Relaxed crystal structures

SnSe (Pnma), relaxed in HSE06+D3:
{"group": "Pnma", "cell": {"a": 8.169, "b": 4.076, "c": 6.037}, "sites": [["Sn", "4c", 0.1066, 0.25, 0.3213], ["Se", "4c", 0.1649, 0.25, 0.8746]]}

GeSe (R3m), relaxed in HSE06+D3:
{"group": "R3m", "cell": {"a": 3.904, "c": 10.847}, "sites": [["Ge", "3a", 0, 0, 0], ["Se", "3a", 0, 0, 0.4561]]}

SnSe (Cmc21), relaxed in HSE06+D3:
{"group": "Cmc2_1", "cell": {"a": 4.159, "b": 11.363, "c": 4.261}, "sites": [["Sn", "4a", 0, 0.1182, 0.317], ["Se", "4a", 0, 0.3551, 0.249]]}

SiSe (Cmcm), relaxed in HSE06+D3:
{"group": "Cmcm", "cell": {"a": 3.477, "b": 13.763, "c": 3.92}, "sites": [["Si", "4c", 0, 0.0467, 0.25], ["Se", "4c", 0, 0.6545, 0.25]]}

SiS (P21/c), relaxed in HSE06+D3:
{"group": "P2_1/c", "cell": {"a": 6.885, "b": 3.882, "c": 6.569, "beta": 104.14}, "sites": [["Si", "4e", 0.0984, 0.2495, 0.2752], ["S", "4e", 0.3022, 0.1995, 0.0773]]}

SiTe (P21/c), relaxed in r2SCAN+rVV10:
{"group": "P2_1/c", "cell": {"a": 7.813, "b": 4.045, "c": 7.598, "beta": 105.33}, "sites": [["Si", "4e", 0.0814, 0.2495, 0.2726], ["Te", "4e", 0.2927, 0.1187, 0.0798]]}

SiSe (P21/c), relaxed in HSE06+D3:
{"group": "P2_1/c", "cell": {"a": 7.176, "b": 3.893, "c": 6.899, "beta": 105}, "sites": [["Si", "4e", 0.0928, 0.2484, 0.2752], ["Se", "4e", 0.3012, 0.144, 0.0811]]}
